Relaxed structures from a DFT study of interstitial H in amorphous Ga-Zn oxide (Ga:Zn = 2:1)

They can include metastable forms and reference structures, such as a clean host or a free molecule. Learned potentials proposed many of the starting structures, and made any amorphous part.

A periodic cell (Ga48HO96Zn24, charge -1), relaxed in HSE06:
169
Lattice="12.7984 0 0 0 12.7984 0 0 0 12.7984" pbc="T T T"
Ga 6.618 0.453 0.035
O 7.734 9.263 0.022
O 0.519 0.447 0.118
Ga 8.305 3.239 0.104
Ga 12.622 4.762 0.143
O 6.657 4.214 0.439
Zn 9.6 8.577 0.403
O 10.419 1.469 0.454
O 9.079 6.625 0.792
O 5.383 11.037 0.77
Ga 9.738 12.562 0.798
Zn 12.651 7.973 0.909
Ga 3.507 1.417 0.989
O 9.761 4.059 1.034
Ga 4.592 7.497 1.05
O 5.382 1.443 1.111
Zn 3.052 4.603 1.116
O 12.427 3.126 1.228
Zn 7.261 5.963 1.202
O 7.883 12.583 1.214
Ga 6.655 9.857 1.426
O 12.108 6.037 1.488
O 2.536 2.806 1.696
O 11.009 8.919 1.719
Ga 10.722 2.708 1.808
Ga 6.05 3.045 1.801
O 2.851 12.745 1.83
O 3.881 6.139 2.03
Zn 0.956 12.549 1.978
O 7.792 2.558 2.065
Zn 10.267 5.657 2.104
O 5.674 8.477 2.218
Zn 4.124 11.457 2.245
O 10.739 12.074 2.212
O 1.136 7.83 2.358
O 0.562 10.692 2.499
Ga 11.522 10.519 2.571
Ga 0.99 2.799 2.658
O 7.616 10.475 2.865
Ga 7.199 12.263 2.929
O 4.842 3.749 2.961
O 6.716 5.825 3.006
O 3.468 9.796 3.027
O 0.293 1.183 3.05
Ga 0.434 6.29 3.161
Ga 1.683 9.374 3.16
O 0.533 4.414 3.41
O 10.325 2.273 3.508
Ga 4.94 5.688 3.542
O 5.436 12.287 3.456
Zn 10.448 8.192 3.598
Ga 8.489 2.299 3.746
O 9.592 5.319 3.9
O 8.609 7.987 3.934
Ga 4.824 8.927 3.919
O 8.137 0.489 4.061
Zn 11.618 1.017 4.229
Ga 8.001 6.258 4.231
O 11.765 6.915 4.161
O 11.069 9.902 4.249
Ga 4.042 3.202 4.582
O 4.584 7.274 4.618
Zn 7.72 9.503 4.631
O 2.229 2.943 4.673
O 1.521 6.242 4.755
O 7.725 3.305 5.002
O 1.695 9.226 4.996
O 2.763 12.471 4.982
Ga 4.566 12.796 4.978
O 5.846 9.839 5.119
O 5.077 1.805 5.154
O 4.405 4.889 5.212
Ga 10.913 5.646 5.179
Ga 1.121 4.456 5.288
Zn 1.831 1.231 5.697
O 10.588 12.315 5.721
Zn 8.616 12.465 5.699
O 12.725 1.364 5.809
O 7.228 6.274 5.825
O 12.058 4.423 5.87
Ga 1.448 7.676 5.889
Ga 11.227 10.552 5.909
Zn 2.012 10.948 5.861
Ga 6.707 2.392 6.141
Ga 4.27 6.417 6.278
O 7.987 10.692 6.37
O 0.102 10.909 6.524
O 10.131 6.596 6.608
O 5.081 12.309 6.667
O 7.721 0.971 6.829
Ga 6.029 10.74 6.83
Ga 11.627 0.489 6.931
O 1.787 4.561 7.057
O 2.806 7.213 7.066
Ga 8.361 6.327 7.181
O 0.147 7.493 7.205
O 10.42 9.56 7.224
O 2.759 1.694 7.4
O 10.491 1.846 7.415
Zn 11.555 3.444 7.419
O 5.719 2.962 7.534
Ga 11.201 7.895 7.497
Zn 4.63 1.297 7.697
O 5.024 9.346 7.745
O 5.317 6.335 7.801
O 2.377 10.816 7.83
Ga 8.946 1.21 8.149
Ga 2.039 3.163 8.186
Zn 1.473 6.208 8.168
O 7.856 7.862 8.192
Ga 8.616 10.755 8.206
O 8.072 4.969 8.336
Ga 0.594 11.019 8.309
Zn 6.063 4.625 8.449
Ga 5.991 7.909 8.445
O 12.477 12.654 8.405
O 6.802 11.265 8.54
O 0.236 2.854 8.743
O 9.524 12.311 8.698
Ga 3.627 9.98 8.833
O 10.803 4.361 9.034
O 10.789 7.581 9.257
O 8.399 2.325 9.424
Ga 9.055 4.03 9.545
O 5.233 1.017 9.617
Ga 0.168 1.198 9.558
Ga 9.078 8.097 9.618
O 2.86 3.391 9.816
O 8.816 9.875 9.837
O 0.121 10.19 9.815
O 0.997 5.457 9.873
O 2.724 8.742 9.936
Ga 5.794 12.055 9.851
Ga 12.285 4.403 10.084
O 1.75 0.576 10.15
O 5.666 8.148 10.234
O 4.369 10.972 10.204
Zn 6.634 2.312 10.286
O 6.133 4.174 10.325
Zn 3.498 1.698 10.436
Zn 10.453 12.321 10.409
O 11.585 1.005 10.724
O 3.873 5.965 10.84
O 8.53 6.984 10.936
Zn 11.802 7.641 10.897
Ga 3.96 7.744 10.882
Ga 1.33 9.554 11.005
Ga 2.482 4.743 11.073
O 8.937 4.253 11.382
O 6.75 12.065 11.409
Zn 8.171 10.744 11.492
O 12.567 3.365 11.565
O 11.446 5.746 11.599
Zn 6.94 7.821 11.646
Ga 5.335 4.882 11.779
H 10.498 8.515 11.808
Ga 1.856 12.631 11.827
O 0.449 8.268 11.93
O 7.482 1.854 12.028
Ga 9.622 5.843 11.954
O 2.156 10.843 12.027
O 9.808 11.603 12.047
O 3.465 0.734 12.093
Zn 4.126 10.547 12.149
O 3.928 3.862 12.338
Ga 12.104 1.726 12.373
O 3.897 8.553 12.542
O 1.589 5.163 12.676
O 5.863 6.594 12.726
